Relaxed structures from a DFT study of one H2O molecule on free-standing monolayer h-BN with a divacancy

They can include metastable forms, forms that only their symmetry keeps from distorting, and reference structures, such as a clean host or a free molecule. Many lattices were held, and may come from another functional. Learned potentials proposed many of the starting structures, and made any amorphous part.

A sheet (35 B, 2 H, 35 N and 1 O atoms), relaxed in r2SCAN+rVV10:
73
Lattice="14.9898 0 0 -7.4949 12.9816 0 0 0 14" pbc="T T F"
B 1.836 0.08 5.475
B 4.403 0.326 5.49
B 6.894 0.364 5.507
B 9.383 0.4 5.53
B 11.868 0.481 5.539
N -0.844 1.59 5.537
N 1.784 1.57 5.466
N 4.346 1.763 5.481
N 6.846 1.812 5.504
N 9.322 1.841 5.539
B 0.519 2.256 5.494
B 3.05 2.401 5.476
B 5.588 2.519 5.49
B 13.031 2.494 5.549
B 8.078 2.556 5.521
N 0.574 3.789 5.502
N -1.891 3.937 5.547
N 3.086 3.877 5.477
N 5.597 3.97 5.485
N 8.089 4.005 5.518
B -0.621 4.608 5.524
B 1.837 4.581 5.49
B 4.34 4.667 5.479
B 6.844 4.723 5.497
B 9.338 4.737 5.532
B 11.858 4.686 5.548
N -3.098 6.125 5.537
N -0.584 6.07 5.518
N 1.895 6.069 5.492
N 4.389 6.141 5.479
N 6.873 6.18 5.491
N 9.367 6.177 5.522
B -1.825 6.813 5.526
B 0.665 6.812 5.506
B 3.148 6.857 5.486
B 5.641 6.919 5.482
B 8.125 6.912 5.501
B 10.645 6.859 5.526
N -4.316 8.295 5.517
N -1.8 8.258 5.52
N 0.698 8.272 5.507
N 3.204 8.337 5.491
N 5.698 8.402 5.482
N 8.159 8.367 5.493
B -3.044 8.981 5.517
B -0.549 8.992 5.513
B 1.945 9.03 5.501
B 9.433 9.037 5.501
B 4.463 9.131 5.489
B 6.958 9.169 5.483
N -3.017 10.417 5.51
N -0.539 10.441 5.511
N -5.515 10.469 5.49
N 1.963 10.483 5.508
N 4.518 10.622 5.498
N 7.045 10.683 5.48
B -4.247 11.128 5.496
B -1.787 11.158 5.508
B 0.699 11.186 5.511
B 3.21 11.246 5.512
B 5.818 11.438 5.492
B 8.363 11.385 5.476
N -4.31 12.555 5.485
N -1.829 12.602 5.5
N 0.659 12.633 5.515
N 3.157 12.681 5.532
N 5.712 12.948 5.529
N 11.761 1.885 5.557
B 10.54 2.59 5.552
N 10.579 4.019 5.552
H 14.587 0.388 7.426
O 0.191 0.103 8.137
H 7.25 12.321 8.534

A sheet (35 B, 2 H, 35 N and 1 O atoms), relaxed in r2SCAN+rVV10:
73
Lattice="14.9898 0 0 -7.4949 12.9816 0 0 0 14" pbc="T T F"
H 13.873 0.083 6.286
N 5.519 12.583 6.493
B 5.607 11.18 6.703
B 11.848 0.362 6.801
N 6.887 10.487 6.788
B 5.625 6.855 6.942
B 8.12 6.853 6.933
N -4.366 8.29 6.948
N 5.63 8.301 6.887
N 8.123 8.299 6.899
B 4.374 9.014 6.907
B 6.878 9.033 6.855
B 9.377 9.006 6.923
N -5.605 10.449 6.941
N 4.369 10.451 6.858
B 3.121 11.177 6.903
B 8.152 11.179 6.902
N 3.11 12.619 6.918
B 6.874 0.36 7.039
B 9.365 0.36 6.985
N 6.87 1.802 7.034
N 9.369 1.803 6.986
N 11.874 1.799 7
B 8.121 2.524 7.005
B 10.623 2.521 6.998
N 5.621 3.965 7.031
N 8.119 3.967 6.992
N 10.618 3.966 7.009
B 4.37 4.683 7.042
B 6.87 4.688 6.991
B 9.369 4.687 6.984
B 11.866 4.691 7.013
N -3.122 6.132 6.979
N -0.621 6.132 7.038
N 1.878 6.128 7.031
N 4.376 6.128 6.993
N 6.872 6.131 6.95
N 9.369 6.131 6.954
B -1.87 6.849 7
B 0.629 6.849 7.024
B 3.126 6.849 6.995
B 10.62 6.849 6.957
N -1.868 8.291 6.99
N 0.629 8.291 7.001
N 3.127 8.291 6.963
B -3.115 9.009 6.977
B -0.619 9.012 7.002
B 1.878 9.013 6.976
N -3.112 10.451 7.001
N -0.62 10.454 7.013
N 1.874 10.454 6.963
B -4.355 11.169 7
B -1.865 11.175 7.025
B 0.628 11.177 7.001
O -6.775 12.566 6.999
N 0.624 12.619 7.02
B 1.89 0.333 7.095
B 4.384 0.358 7.073
N 4.369 1.798 7.093
B 3.111 2.509 7.137
B 5.62 2.523 7.054
N -1.879 3.979 7.082
N 0.629 3.972 7.139
N 3.121 3.955 7.102
B -0.624 4.691 7.096
B 1.875 4.686 7.086
N -4.356 12.611 7.057
N -1.868 12.617 7.05
N 1.856 1.774 7.208
B 13.105 2.54 7.199
B 0.616 2.536 7.294
N -0.643 1.911 7.507
H 14.36 0.927 7.714

A sheet (35 B, 2 H, 35 N and 1 O atoms), relaxed in r2SCAN+rVV10:
73
Lattice="14.9898 0 0 -7.4949 12.9816 0 0 0 14" pbc="T T F"
B 1.824 0.083 5.502
B 4.391 0.328 5.526
N 1.773 1.572 5.494
N 4.334 1.765 5.513
N 6.834 1.814 5.545
B 0.507 2.257 5.523
B 3.038 2.403 5.504
B 5.576 2.521 5.524
N 0.561 3.791 5.531
N 3.073 3.878 5.504
N 5.585 3.973 5.515
N 8.076 4.007 5.547
B 1.824 4.583 5.52
B 4.328 4.669 5.507
B 6.831 4.725 5.525
N 1.883 6.071 5.528
N 4.377 6.143 5.507
N 6.86 6.182 5.515
N 9.354 6.179 5.542
B 0.652 6.814 5.546
B 3.136 6.859 5.521
B 5.628 6.921 5.508
B 8.113 6.914 5.523
B 10.633 6.861 5.549
N -4.328 8.297 5.539
N 3.192 8.339 5.53
N 5.686 8.404 5.508
N 8.147 8.369 5.513
B -3.056 8.983 5.547
B 1.933 9.033 5.547
B 9.421 9.039 5.52
B 4.451 9.133 5.523
B 6.946 9.171 5.506
N -3.029 10.419 5.542
N -5.527 10.47 5.508
N 4.506 10.624 5.536
N 7.033 10.685 5.505
B -4.259 11.13 5.522
B 5.805 11.44 5.524
B 8.351 11.387 5.496
N -4.322 12.556 5.514
N -1.841 12.604 5.544
B 6.882 0.366 5.553
B 9.371 0.402 5.577
B 11.856 0.483 5.579
N -0.857 1.593 5.561
N 9.31 1.844 5.578
N 11.748 1.887 5.586
B 13.019 2.496 5.574
B 8.066 2.558 5.558
B 10.527 2.592 5.582
N -1.903 3.94 5.572
N 10.567 4.021 5.575
B -0.633 4.61 5.554
B 9.326 4.739 5.555
B 11.846 4.688 5.572
N -3.111 6.127 5.562
N -0.597 6.072 5.556
B -1.837 6.815 5.56
N -1.812 8.261 5.558
N 0.686 8.274 5.553
B -0.561 8.994 5.558
N -0.551 10.443 5.561
N 1.952 10.485 5.559
B -1.799 11.161 5.551
B 0.687 11.189 5.564
B 3.198 11.248 5.558
N 0.647 12.635 5.567
N 3.145 12.683 5.579
N 5.702 12.951 5.57
H 14.542 0.32 7.461
O 0.176 0.117 8.175
H 7.397 12.235 8.506

A sheet (35 B, 2 H, 35 N and 1 O atoms), relaxed in r2SCAN+rVV10:
73
Lattice="14.9898 0 0 -7.4949 12.9816 0 0 0 14" pbc="T T F"
N 7.037 10.672 5.544
B 1.827 0.068 5.554
B 4.395 0.316 5.584
B 6.887 0.355 5.61
B 9.375 0.391 5.624
B 11.86 0.471 5.622
N -0.853 1.582 5.608
N 1.775 1.561 5.562
N 4.338 1.754 5.576
N 6.838 1.803 5.603
N 9.313 1.833 5.625
N 11.752 1.876 5.626
B 0.507 2.247 5.572
B 3.043 2.394 5.564
B 5.581 2.511 5.584
B 8.07 2.548 5.611
B 13.022 2.485 5.616
B 10.531 2.581 5.626
N 0.565 3.78 5.579
N -1.9 3.929 5.615
N 3.077 3.868 5.562
N 5.588 3.962 5.573
N 8.08 3.996 5.601
N 10.57 4.01 5.621
B -0.63 4.6 5.598
B 1.828 4.573 5.57
B 4.333 4.659 5.563
B 6.836 4.715 5.58
B 9.329 4.729 5.606
B 11.849 4.678 5.617
N -3.107 6.116 5.612
N -0.593 6.062 5.602
N 1.886 6.06 5.576
N 4.38 6.132 5.559
N 6.864 6.171 5.568
N 9.358 6.169 5.595
B -1.834 6.805 5.61
B 0.656 6.804 5.593
B 3.14 6.849 5.569
B 5.633 6.911 5.559
B 8.116 6.904 5.576
B 10.636 6.851 5.602
N -1.808 8.25 5.612
N -4.324 8.286 5.597
N 0.69 8.263 5.602
N 3.195 8.328 5.577
N 5.69 8.393 5.555
N 8.15 8.358 5.565
B -3.053 8.972 5.605
B -0.558 8.983 5.611
B 1.937 9.022 5.596
B 9.424 9.028 5.579
B 4.455 9.123 5.571
B 6.95 9.161 5.555
N -3.026 10.408 5.601
N -0.548 10.432 5.615
N -5.523 10.459 5.569
N 1.955 10.475 5.608
N 4.51 10.612 5.582
B -4.256 11.117 5.582
B -1.795 11.149 5.608
B 0.692 11.177 5.616
B 3.203 11.237 5.606
B 5.81 11.426 5.572
B 8.352 11.373 5.557
N -4.319 12.546 5.572
N -1.838 12.594 5.603
N 0.651 12.624 5.62
N 3.149 12.672 5.624
N 5.705 12.939 5.614
H 14.445 0.207 7.514
O 7.46 12.814 8.248
H 0.627 0.502 8.456
